Relaxed structures from a DFT study of these cases:
- tetrakis(dimethylamido)hafnium adsorbed on a full inhibitor layer of aniline (bound by aniline + OH* → C6H6N* + H2O; 3.6 per nm²) on wurtzite CoO(0001) with 5.7 bridging OH per nm² (a model of cobalt's native oxide)
- the reaction O-H* + Hf(NMe2)4 → O-Hf(NMe2)3* + HNMe2 (Hf(NMe2)4 = tetrakis(dimethylamido)hafnium) at a full inhibitor layer of aniline (bound by aniline + OH* → C6H6N* + H2O; 3.6 per nm²) on wurtzite CoO(0001) with 5.7 bridging OH per nm² (a model of cobalt's native oxide)
- the reaction [C6H5N]H* + Hf(NMe2)4 → [C6H5N]Hf(NMe2)3* + HNMe2 (Hf(NMe2)4 = tetrakis(dimethylamido)hafnium) at a full inhibitor layer of aniline (bound by aniline + OH* → C6H6N* + H2O; 3.6 per nm²) on wurtzite CoO(0001) with 5.7 bridging OH per nm² (a model of cobalt's native oxide)
- tetrakis(dimethylamido)hafnium adsorbed on a full inhibitor layer of aniline (bound by aniline + OH* → C6H6N* + H2O; 3.6 per nm²), less one molecule per cell, on wurtzite CoO(0001) with 5.7 bridging OH per nm² (a model of cobalt's native oxide)
- the reaction [C6H6N]* + Hf(NMe2)4 → NMe2* + [C6H6N]Hf(NMe2)3 (Hf(NMe2)4 = tetrakis(dimethylamido)hafnium) at a full inhibitor layer of aniline (bound by aniline + OH* → C6H6N* + H2O; 3.6 per nm²), less one molecule per cell, on wurtzite CoO(0001) with 5.7 bridging OH per nm² (a model of cobalt's native oxide)
- the reaction O-H* + Hf(NMe2)4 → O-Hf(NMe2)3* + HNMe2 (Hf(NMe2)4 = tetrakis(dimethylamido)hafnium) at a full inhibitor layer of aniline (bound by aniline + OH* → C6H6N* + H2O; 3.6 per nm²), less one molecule per cell, on wurtzite CoO(0001) with 5.7 bridging OH per nm² (a model of cobalt's native oxide)

They can include metastable forms and reference structures, such as a clean host or a free molecule. Learned potentials proposed many of the starting structures, and made any amorphous part.

A slab (C38Co48H65HfN9O51), relaxed in r2SCAN+rVV10 with the first 40 atoms held:
212
Lattice="12.7368 0 0 -6.3684 11.0304 0 0 0 30" pbc="T T F"
H 1.754 0.906 6
H 8.122 0.905 6.001
H 0.161 3.662 6
H 6.529 3.664 6.001
H -1.429 6.42 6.001
H 4.937 6.42 6
H -3.023 9.176 6.001
H 3.343 9.177 6.001
O 1.616 0.841 6.953
O 7.983 0.842 6.953
O 4.662 0.851 7.036
O 11.029 0.853 7.035
O 0.023 3.599 6.952
O 3.07 3.609 7.035
O 6.391 3.6 6.953
O 9.437 3.61 7.036
O -1.568 6.356 6.953
O 1.477 6.366 7.035
O 4.799 6.357 6.953
O 7.845 6.368 7.035
O -3.161 9.113 6.953
O -0.115 9.124 7.035
O 3.206 9.114 6.953
O 6.253 9.125 7.036
Co -0.131 1.685 7.573
Co 6.237 1.686 7.574
Co -1.722 4.443 7.574
Co 4.645 4.444 7.575
Co -3.314 7.199 7.574
Co 3.053 7.201 7.575
Co -4.906 9.958 7.574
Co 1.461 9.959 7.574
Co 3.227 1.888 7.74
Co 9.595 1.89 7.74
Co 1.635 4.645 7.739
Co 8.002 4.647 7.74
Co 0.044 7.403 7.741
Co 6.411 7.405 7.74
Co -1.549 10.16 7.74
Co 4.818 10.162 7.739
O -0.063 1.839 9.542
O 6.361 1.892 9.501
O 4.698 4.516 9.541
O -3.186 7.367 9.531
O 3.224 7.356 9.479
O 1.499 10.053 9.523
O -4.78 10.153 9.523
O -1.654 4.574 9.564
O 3.151 1.824 9.699
O 9.512 1.857 9.673
O 1.558 4.547 9.693
O 7.955 4.609 9.698
O -0.031 7.347 9.699
O 6.365 7.4 9.681
O -1.568 10.096 9.702
O 4.791 10.149 9.667
Co 7.904 0.883 10.127
Co 4.768 6.373 10.116
Co 3.155 9.206 10.092
Co 6.324 3.691 10.245
Co 1.63 6.442 10.169
Co -3.231 9.204 10.222
Co 1.502 0.928 10.259
Co 4.808 0.948 10.251
Co -0.08 3.643 10.27
Co -1.651 6.406 10.26
Co 7.976 6.474 10.288
Co 6.395 9.271 10.332
Co 11.099 0.957 10.37
Co 3.142 3.651 10.403
Co 9.521 3.667 10.409
Co -0.01 9.171 10.438
O 7.868 0.683 12.025
O 4.864 6.228 12.042
O 3.202 9.101 11.988
O 1.811 6.493 12.088
O 1.488 0.98 12.218
O 4.909 1.018 12.192
O -0.034 3.63 12.243
O 6.382 3.69 12.191
O -1.589 6.368 12.228
O 7.927 6.541 12.247
O -3.219 9.183 12.154
O 10.973 0.919 12.279
O 6.438 9.362 12.278
O 3.053 3.633 12.422
O 9.428 3.587 12.383
O -0.069 9.086 12.469
Co 3.406 7.352 12.679
Co 6.27 7.441 12.683
Co 3.175 1.734 12.817
Co 6.548 1.854 12.82
Co -1.671 4.521 12.768
Co 0.108 7.162 12.85
Co 1.665 9.957 12.793
Co -1.688 10.175 12.833
Co 4.765 4.51 12.855
Co 1.476 4.72 12.884
Co 7.907 4.715 12.948
Co -3.17 7.389 12.911
Co -0.116 1.792 12.983
Co 4.7 10.073 12.981
Co -4.705 10.22 13.05
Co 9.273 1.632 13.084
O 4.779 8.111 13.955
O 3.328 0.124 14.06
O 3.077 10.674 14.089
N 0.752 5.915 14.369
H 7.429 8.398 14.389
N 7.687 2.049 14.487
H -1.052 3.902 14.47
H -0.233 10.937 14.452
H 5.561 3.288 14.67
H 11.126 0.957 14.795
N -0.721 1.45 14.765
N 7.522 5.103 14.842
H 1.553 6.411 14.761
N -2.823 7.632 14.777
H 7.835 2.989 14.862
H 4.83 7.85 14.883
H 3.246 0.056 15.019
C 5.241 4.283 14.983
H 2.911 10.602 15.035
C -1.178 4.705 15.215
H 8.145 5.808 15.234
H -2.01 7.238 15.235
C -4.82 8.902 15.225
H 3.206 3.668 15.258
C 6.273 5.22 15.339
H 1.536 2.629 15.376
C -0.155 5.65 15.39
C 0.351 11.028 15.366
C 7.514 1.141 15.537
C 3.936 4.435 15.488
C -3.531 8.44 15.604
H 6.159 10.011 15.755
C -0.308 1.765 16.03
H 9.834 3.755 16.036
H -0.339 9.16 16.124
C -5.582 9.713 16.068
C 0.913 2.426 16.246
C -2.138 4.505 16.2
C 5.901 6.253 16.244
C 3.593 5.491 16.311
C 0.273 10.032 16.325
C -0.101 6.342 16.61
H 6.662 6.955 16.566
H 2.587 5.582 16.7
C 4.609 6.374 16.714
C 8.164 1.279 16.774
H 0.693 7.067 16.765
C -3.06 8.853 16.873
H 10.721 0.92 17.027
H 8.77 2.158 16.956
C 11.647 1.467 17.164
H -2.096 8.496 17.212
H 4.072 2.06 17.283
C -5.079 10.129 17.291
C -2.086 5.213 17.392
H 4.377 7.17 17.417
C 1.303 2.82 17.514
H 5.421 3.185 17.508
C 0.963 10.162 17.526
C -1.04 6.107 17.601
C 8.073 0.291 17.747
H 2.254 3.323 17.659
C -3.816 9.676 17.684
H -5.652 10.787 17.929
C 4.87 2.365 17.979
H 5.556 1.509 18.074
H 7.949 3.974 18.203
H -2.82 5.042 18.167
H 0.906 9.391 18.286
C -0.701 1.872 18.43
H 7.835 6.432 18.359
H -0.964 6.636 18.545
C 0.494 2.561 18.62
H -3.419 9.972 18.649
H 8.601 0.426 18.686
H 2.097 6.966 18.698
H 1.806 5.237 18.967
H 11.404 1.64 19.281
N 4.339 2.767 19.268
C 7.64 3.97 19.261
H 2.85 1.27 19.356
H 7.159 3.003 19.446
C 2.144 6.156 19.448
C 7.391 6.344 19.362
H 6.684 7.169 19.477
H 0.803 2.876 19.61
N 6.742 5.069 19.552
C 3.702 1.649 19.937
H 8.554 4.008 19.877
H 4.014 8.064 19.928
N 3.471 6.007 19.982
H 4.406 0.813 20.074
Hf 4.865 4.531 20.147
H 8.209 6.497 20.084
H 1.416 6.414 20.234
C 3.929 7.219 20.632
H 3.335 1.946 20.922
H 4.92 7.074 21.086
H 3.253 7.53 21.443
H 6.882 3.357 22.055
N 4.924 4.118 22.139
H 2.999 4.817 22.588
C 6.075 3.516 22.776
C 3.849 4.339 23.081
H 5.83 2.54 23.222
H 3.494 3.395 23.523
H 6.476 4.15 23.582
H 4.164 4.984 23.915

A slab (C38Co48H65HfN9O51), relaxed in r2SCAN+rVV10 with the first 40 atoms held:
212
Lattice="12.7368 0 0 -6.3684 11.0304 0 0 0 30" pbc="T T F"
H 1.754 0.906 6
H 8.122 0.905 6.001
H 0.161 3.662 6
H 6.529 3.664 6.001
H -1.429 6.42 6.001
H 4.937 6.42 6
H -3.023 9.176 6.001
H 3.343 9.177 6.001
O 1.616 0.841 6.953
O 7.983 0.842 6.953
O 4.662 0.851 7.036
O 11.029 0.853 7.035
O 0.023 3.599 6.952
O 3.07 3.609 7.035
O 6.391 3.6 6.953
O 9.437 3.61 7.036
O -1.568 6.356 6.953
O 1.477 6.366 7.035
O 4.799 6.357 6.953
O 7.845 6.368 7.035
O -3.161 9.113 6.953
O -0.115 9.124 7.035
O 3.206 9.114 6.953
O 6.253 9.125 7.036
Co -0.131 1.685 7.573
Co 6.237 1.686 7.574
Co -1.722 4.443 7.574
Co 4.645 4.444 7.575
Co -3.314 7.199 7.574
Co 3.053 7.201 7.575
Co -4.906 9.958 7.574
Co 1.461 9.959 7.574
Co 3.227 1.888 7.74
Co 9.595 1.89 7.74
Co 1.635 4.645 7.739
Co 8.002 4.647 7.74
Co 0.044 7.403 7.741
Co 6.411 7.405 7.74
Co -1.549 10.16 7.74
Co 4.818 10.162 7.739
O -0.063 1.827 9.547
O 6.369 1.887 9.497
O 4.685 4.519 9.537
O 3.201 7.346 9.486
O -3.173 7.376 9.527
O 1.506 10.034 9.524
O -4.781 10.144 9.523
O -1.649 4.576 9.559
O 3.156 1.823 9.701
O 9.526 1.851 9.673
O 1.562 4.554 9.696
O 7.956 4.622 9.69
O -0.022 7.341 9.705
O 6.351 7.409 9.679
O -1.556 10.094 9.703
O 4.783 10.155 9.67
Co 7.916 0.87 10.101
Co 4.757 6.377 10.113
Co 3.163 9.193 10.108
Co 6.32 3.698 10.208
Co 1.624 6.435 10.223
Co -3.223 9.211 10.226
Co 1.508 0.92 10.259
Co 4.814 0.945 10.251
Co -0.074 3.639 10.256
Co -1.646 6.405 10.262
Co 7.976 6.492 10.265
Co 6.387 9.279 10.342
Co 11.103 0.952 10.401
Co 3.137 3.649 10.412
Co 9.521 3.669 10.388
Co -0.007 9.162 10.448
O 7.89 0.653 11.997
O 4.852 6.234 12.036
O 3.242 9.079 12.006
O 6.379 3.706 12.146
O 1.516 0.955 12.218
O 4.936 1.016 12.191
O -0.036 3.614 12.222
O -1.597 6.359 12.23
O 1.79 6.477 12.154
O 7.936 6.588 12.217
O -3.195 9.205 12.154
O 10.977 0.926 12.318
O 9.403 3.589 12.348
O 6.418 9.375 12.284
O 3.04 3.625 12.431
O -0.056 9.066 12.486
Co 6.59 1.868 12.74
Co -1.688 4.502 12.742
Co 3.399 7.332 12.727
Co 6.258 7.449 12.67
Co 3.199 1.724 12.814
Co 4.757 4.507 12.826
Co 1.686 9.926 12.757
Co 1.453 4.695 12.932
Co 7.899 4.754 12.879
Co 0.085 7.14 12.899
Co -3.156 7.413 12.908
Co -1.656 10.181 12.863
Co -0.084 1.777 12.972
Co 4.694 10.081 13.041
Co 9.265 1.618 13.089
Co -4.702 10.203 13.071
O 4.779 8.085 13.99
O 3.362 0.113 14.064
O 3.022 10.677 14.107
H 7.438 8.359 14.292
N 7.765 2.152 14.414
H -1.049 3.736 14.369
N 0.645 5.84 14.44
H 0.268 10.759 14.479
H 5.582 3.318 14.556
H 7.883 3.137 14.662
N -0.569 1.469 14.805
N 7.506 5.177 14.758
N -2.826 7.685 14.78
H 11.186 1.231 14.933
C 5.257 4.283 14.946
H 1.403 6.329 14.917
H 4.869 7.792 14.906
H 3.325 0.071 15.026
C -1.318 4.547 15.066
H 2.859 10.62 15.054
H 1.987 1.905 15.192
H 8.131 5.869 15.167
C -4.88 8.871 15.159
H 3.246 3.599 15.262
C 6.284 5.218 15.321
H -2.027 7.293 15.264
C 6.626 0.25 15.435
C -0.345 5.517 15.37
C 7.232 1.51 15.537
C 3.975 4.357 15.521
C -3.602 8.434 15.6
H 6.023 9.882 15.616
H 9.665 3.501 15.682
C -2.374 4.291 15.934
C 0.01 1.798 16.004
C 7.005 9.607 15.986
C 1.396 2.015 16.098
H 3.063 8.494 16.168
C 5.934 6.171 16.317
C 3.646 5.347 16.423
H -0.869 9.734 16.367
C -0.391 10.696 16.51
C -0.452 6.168 16.609
H 6.695 6.866 16.661
C 7.195 2.139 16.795
C 4.658 6.23 16.834
H 1.547 9.165 16.797
H 7.638 3.124 16.901
H 2.656 5.384 16.863
H 0.285 6.915 16.877
C -3.232 8.809 16.914
H 4.366 10.398 17.013
H 10.922 1.805 17.147
C -2.495 4.98 17.131
C 2.427 8.566 17.069
C -0.738 1.928 17.192
C 2.006 2.292 17.311
H 2.099 7.553 17.309
H -2.278 8.475 17.303
C -5.331 9.98 17.256
H 3.083 2.42 17.351
C -1.499 5.888 17.476
H 9.228 0.118 17.598
H 4.429 6.989 17.576
C 5.926 0.309 17.741
C -4.074 9.566 17.705
H 9.421 4.776 17.808
C 6.547 1.548 17.872
C 3.664 10.44 17.862
H -5.969 10.586 17.884
N 3.138 9.134 18.187
C -0.127 2.219 18.4
H -1.543 6.397 18.433
C 1.254 2.391 18.479
H -0.959 10.887 18.578
H -3.751 9.845 18.703
H 4.216 10.867 18.706
H 6.517 2.071 18.821
H 1.244 5.488 18.924
H -0.737 2.317 19.292
H 3.54 4.524 19.289
H 1.731 2.608 19.427
H 5.813 7.118 19.376
H 7.022 8.386 19.548
H 0.869 7.056 19.666
C 1.423 6.118 19.808
N 2.837 6.384 20.009
H 1.574 10.978 19.959
C 6.272 7.804 20.101
Hf 3.378 8.351 20.057
C 3.588 5.162 20.185
H 4.639 5.378 20.386
H 0.974 5.6 20.67
N 5.272 8.65 20.722
H 6.8 7.183 20.84
H 3.203 4.569 21.029
C 1.384 10.631 20.976
H 6.553 10.284 21.116
H 0.301 10.45 21.069
N 2.153 9.441 21.256
C 5.855 9.606 21.632
H 8.001 0.416 21.672
H 5.075 10.214 22.095
H 6.421 9.111 22.436
C 1.924 8.94 22.597
H 2.504 8.027 22.776
H 0.865 8.694 22.772
H 2.222 9.673 23.361

A slab (C30Co48H41N5O51), relaxed in r2SCAN+rVV10 with the first 40 atoms held:
175
Lattice="12.7368 0 0 -6.3684 11.0304 0 0 0 27.5" pbc="T T F"
H 1.754 0.906 6
H 8.122 0.905 6.001
H 0.161 3.662 6
H 6.529 3.664 6.001
H -1.429 6.42 6.001
H 4.937 6.42 6
H -3.023 9.176 6.001
H 3.343 9.177 6.001
O 1.616 0.841 6.953
O 7.983 0.842 6.953
O 4.662 0.851 7.036
O 11.029 0.853 7.035
O 0.023 3.599 6.952
O 3.07 3.609 7.035
O 6.391 3.6 6.953
O 9.437 3.61 7.036
O -1.568 6.356 6.953
O 1.477 6.366 7.035
O 4.799 6.357 6.953
O 7.845 6.368 7.035
O -3.161 9.113 6.953
O -0.115 9.124 7.035
O 3.206 9.114 6.953
O 6.253 9.125 7.036
Co -0.131 1.685 7.573
Co 6.237 1.686 7.574
Co -1.722 4.443 7.574
Co 4.645 4.444 7.574
Co -3.314 7.199 7.574
Co 3.053 7.201 7.574
Co -4.906 9.958 7.574
Co 1.461 9.959 7.574
Co 3.227 1.888 7.74
Co 9.595 1.89 7.74
Co 1.635 4.645 7.739
Co 8.002 4.647 7.74
Co 0.044 7.403 7.741
Co 6.411 7.405 7.739
Co -1.549 10.16 7.74
Co 4.818 10.162 7.739
O -0.061 1.834 9.542
O 6.358 1.89 9.5
O 4.694 4.516 9.542
O 3.219 7.348 9.482
O -3.178 7.374 9.529
O 1.503 10.045 9.525
O -4.784 10.149 9.523
O -1.656 4.573 9.56
O 3.151 1.825 9.7
O 9.511 1.859 9.671
O 1.562 4.551 9.694
O 7.946 4.615 9.697
O -0.021 7.346 9.702
O 6.36 7.407 9.681
O -1.561 10.091 9.701
O 4.79 10.152 9.667
Co 7.905 0.88 10.112
Co 4.769 6.373 10.119
Co 3.162 9.199 10.09
Co 4.806 0.941 10.249
Co 6.319 3.688 10.243
Co 1.632 6.438 10.196
Co -3.229 9.212 10.223
Co 1.504 0.923 10.263
Co -0.077 3.642 10.257
Co -1.644 6.405 10.251
Co 7.977 6.484 10.275
Co 6.392 9.277 10.344
Co 11.097 0.959 10.374
Co 3.141 3.649 10.408
Co 9.515 3.671 10.402
Co -0.008 9.167 10.446
O 7.865 0.673 12.009
O 4.871 6.229 12.046
O 3.23 9.087 11.987
O 1.809 6.482 12.122
O 1.496 0.962 12.22
O 4.904 0.996 12.191
O -0.033 3.619 12.225
O 6.371 3.67 12.19
O -1.575 6.357 12.216
O 7.935 6.564 12.232
O -3.214 9.212 12.15
O 10.951 0.928 12.281
O 6.428 9.373 12.289
O 3.048 3.629 12.431
O 9.405 3.6 12.371
O -0.059 9.077 12.486
Co 3.411 7.341 12.7
Co 6.271 7.452 12.686
Co 3.177 1.728 12.818
Co 6.538 1.822 12.809
Co -1.677 4.51 12.76
Co 4.761 4.506 12.847
Co 1.682 9.94 12.753
Co 1.466 4.703 12.906
Co 7.882 4.735 12.914
Co 0.109 7.149 12.872
Co -3.147 7.404 12.869
Co -1.677 10.172 12.883
Co -0.114 1.778 12.956
Co 4.694 10.085 13.001
Co 9.246 1.639 13.082
Co -4.705 10.209 13.082
O 4.778 8.106 13.976
O 3.345 0.145 14.08
O 3.044 10.693 14.083
H -1.009 3.783 14.398
N 0.706 5.867 14.41
H 7.468 8.274 14.39
N 7.675 2.108 14.463
H 7.766 3.095 14.714
H 5.5 3.358 14.652
N -2.718 7.757 14.704
H 0.31 10.656 14.697
H 11.112 1.046 14.814
N -0.684 1.43 14.751
N 7.481 5.169 14.799
H 1.479 6.355 14.861
H 4.831 7.834 14.901
H 3.272 0.089 15.04
C 5.205 4.347 15.008
H 2.846 10.623 15.023
C -1.258 4.612 15.081
H 8.125 5.848 15.202
H -1.874 7.429 15.162
C -4.794 8.881 15.161
H 1.739 2.271 15.278
H 3.164 3.757 15.317
C 6.257 5.264 15.356
C -0.271 5.576 15.358
C -3.458 8.546 15.517
C 6.965 0.083 15.643
C 7.452 1.4 15.648
C 3.918 4.498 15.557
H 9.716 3.607 15.728
H 6.108 9.849 15.721
C -0.215 1.763 15.992
C -2.313 4.394 15.96
C 7.137 9.654 16.006
C 1.099 2.233 16.159
C 5.93 6.262 16.318
C 3.61 5.538 16.412
C -0.354 6.256 16.583
H 6.713 6.936 16.649
C -2.973 9.078 16.735
H 2.616 5.628 16.833
C 4.649 6.393 16.816
H 0.418 6.977 16.836
H 0.118 9.36 16.756
C 0.469 10.384 16.814
C 7.71 1.98 16.903
H 8.024 3.018 16.944
H 10.69 1.324 17.044
H -1.957 8.849 17.032
C 11.716 1.67 17.146
C -2.423 5.125 17.132
C -5.095 10.161 17.19
C 1.584 2.589 17.407
H 2.608 2.931 17.506
C -1.41 6.025 17.454
H 4.448 7.175 17.542
C -3.774 9.863 17.54
H 9.492 4.957 17.817
H -5.703 10.786 17.829
C 0.775 10.958 18.044
C 7.558 1.255 18.075
C -0.534 2.038 18.388
H -1.45 6.562 18.394
C 0.773 2.498 18.536
H -3.369 10.257 18.466
H 7.77 1.734 19.024
H 0.677 10.39 18.961
H 11.553 1.965 19.254
H 1.152 2.782 19.51

A slab (C38Co48H65HfN9O51), relaxed in r2SCAN+rVV10 with the first 40 atoms held:
212
Lattice="12.7368 0 0 -6.3684 11.0304 0 0 0 30" pbc="T T F"
H 1.754 0.906 6
H 8.122 0.905 6.001
H 0.161 3.662 6
H 6.529 3.664 6.001
H -1.429 6.42 6.001
H 4.937 6.42 6
H -3.023 9.176 6.001
H 3.343 9.177 6.001
O 1.616 0.841 6.953
O 7.983 0.842 6.953
O 4.662 0.851 7.036
O 11.029 0.853 7.035
O 0.023 3.599 6.952
O 3.07 3.609 7.035
O 6.391 3.6 6.953
O 9.437 3.61 7.036
O -1.568 6.356 6.953
O 1.477 6.366 7.035
O 4.799 6.357 6.953
O 7.845 6.368 7.035
O -3.161 9.113 6.953
O -0.115 9.124 7.035
O 3.206 9.114 6.953
O 6.253 9.125 7.036
Co -0.131 1.685 7.573
Co 6.237 1.686 7.574
Co -1.722 4.443 7.574
Co 4.645 4.444 7.575
Co -3.314 7.199 7.574
Co 3.053 7.201 7.575
Co -4.906 9.958 7.574
Co 1.461 9.959 7.574
Co 3.227 1.888 7.74
Co 9.595 1.89 7.74
Co 1.635 4.645 7.739
Co 8.002 4.647 7.74
Co 0.044 7.403 7.741
Co 6.411 7.405 7.74
Co -1.549 10.16 7.74
Co 4.818 10.162 7.739
O -0.104 1.837 9.539
O 6.355 1.841 9.488
O 4.688 4.586 9.529
O 3.204 7.372 9.498
O 1.493 10.012 9.511
O -4.714 10.162 9.51
O -1.654 4.579 9.563
O -3.221 7.359 9.554
O 3.208 1.884 9.697
O 9.559 1.866 9.687
O 1.581 4.561 9.709
O 7.949 4.639 9.687
O -0.03 7.29 9.694
O 6.356 7.395 9.679
O -1.59 10.09 9.692
O 4.78 10.145 9.687
Co 7.936 0.859 10.02
Co 1.531 0.976 10.137
Co 6.304 3.687 10.102
Co 3.143 9.2 10.139
Co 4.753 6.419 10.197
Co 4.801 0.92 10.292
Co -0.07 3.656 10.255
Co -1.675 6.409 10.278
Co 1.641 6.446 10.261
Co -3.202 9.177 10.299
Co 6.434 9.268 10.258
Co 11.112 0.937 10.436
Co 3.178 3.704 10.445
Co 9.509 3.697 10.383
Co 7.943 6.489 10.37
Co -0.046 9.126 10.382
O 7.986 0.651 11.91
O 6.342 3.528 12.011
O 1.524 1.126 12.061
O 4.851 6.287 12.11
O 3.129 9.22 12.067
O 4.889 0.944 12.229
O -0.026 3.643 12.217
O -1.646 6.369 12.244
O 1.852 6.553 12.187
O -3.129 9.142 12.245
O 6.572 9.409 12.189
O 7.821 6.507 12.326
O 10.979 0.869 12.411
O 9.378 3.656 12.376
O -0.154 9 12.362
O 3.197 3.744 12.486
Co 6.578 1.757 12.665
Co 1.505 9.949 12.674
Co 3.207 1.831 12.794
Co -1.677 4.532 12.758
Co 3.452 7.467 12.831
Co 6.218 7.558 12.824
Co -4.599 10.348 12.771
Co 9.31 1.725 12.929
Co 4.962 4.55 12.938
Co 7.731 4.611 12.89
Co 1.52 4.721 12.877
Co 0.068 7.101 12.881
Co 4.777 9.981 12.863
Co -0.046 1.798 12.979
Co -3.262 7.326 12.999
Co -1.627 10.135 13.077
O 3.134 0.231 14.014
O 4.815 8.33 13.956
N 7.825 1.67 14.314
H -1.104 3.685 14.288
N 6.364 4.893 14.418
N 0.662 5.774 14.397
H 6.557 5.88 14.61
H -5.082 8.906 14.601
C 7.366 0.412 14.755
N -0.317 1.493 14.841
H 1.923 2.891 14.765
C 1.882 10.35 14.829
H 2.95 10.541 14.812
H 2.827 0.186 14.93
H 1.43 6.264 14.851
N -3.079 7.204 14.897
H 7.585 2.388 14.995
C 6.005 0.179 15.069
H 11.632 0.919 15.138
H 5.314 1.007 15.054
C -1.265 4.443 15.074
H 4.692 2.996 15.22
C 1.413 9.077 15.206
H -2.428 6.529 15.28
H 2.14 8.275 15.299
C -0.215 5.328 15.383
C -0.81 9.946 15.445
C 0.076 8.868 15.503
C -4.548 8.999 15.549
H 4.813 9.676 15.601
C 6.369 4.247 15.677
C 1.539 2.721 15.773
H 9.759 3.367 15.77
H 4.094 5.684 15.774
H -0.293 7.902 15.815
H -1.837 9.808 15.759
C 0.352 1.983 15.931
H 4.441 7.899 15.876
C -3.539 8.063 15.85
C 5.425 3.266 15.982
C -2.209 4.086 16.034
H -5.718 10.662 16.175
H 6.473 7.012 16.266
C -4.921 9.985 16.445
O 4.481 10.176 16.359
H 8.031 5.365 16.458
H 9.535 1.126 16.556
H 3.097 3.838 16.687
C 7.273 4.62 16.683
C -0.104 5.759 16.713
C 3.81 6.193 16.704
H 2.729 6.328 16.733
N 4.472 7.494 16.82
C 2.203 3.261 16.858
H 0.725 6.398 16.998
C 5.906 7.357 17.131
C -3.022 8.105 17.166
H 7.916 1.386 17.251
C -0.11 1.797 17.254
C 5.348 2.705 17.252
C -2.113 4.571 17.326
H 11.725 1.216 17.409
H -2.274 7.378 17.45
H 6.317 8.318 17.434
C 8.987 1.279 17.486
H 4.592 1.955 17.46
H 4.091 5.552 17.54
C -1.025 5.367 17.668
C -4.33 10.068 17.703
H 9.305 2.237 17.922
H 6.032 6.643 17.941
C 7.156 4.106 17.964
H 9.904 4.28 18.077
C -3.4 9.094 18.061
Hf 3.727 9.398 18.092
C 1.737 3.072 18.154
H 0.576 9.748 18.191
C 0.573 2.329 18.333
C 6.191 3.147 18.261
H -0.077 8.112 18.32
N 9.234 0.194 18.394
H -4.622 10.852 18.389
N 2.025 8.283 18.593
H 7.821 4.459 18.744
H -0.896 5.696 18.693
C 0.681 8.802 18.725
H 2.267 3.496 18.999
H 1.522 6.247 19.013
H -2.949 9.11 19.048
H 0.184 2.17 19.333
H 6.11 2.74 19.261
H 3.194 6.689 19.33
C 2.169 7.067 19.367
H 7.554 0.59 19.629
C 8.644 0.453 19.692
N 5.029 9.346 19.675
H 11.503 0.403 19.844
H 0.413 8.976 19.781
H 5.139 7.251 19.904
H 9.061 1.369 20.142
H 6.67 8.097 20.16
H -6.081 10.598 20.205
C 5.579 8.167 20.305
C 5.561 10.54 20.302
H 1.926 7.229 20.43
H 2.468 10.656 20.382
H 5.392 8.167 21.39
H 5.328 10.563 21.379
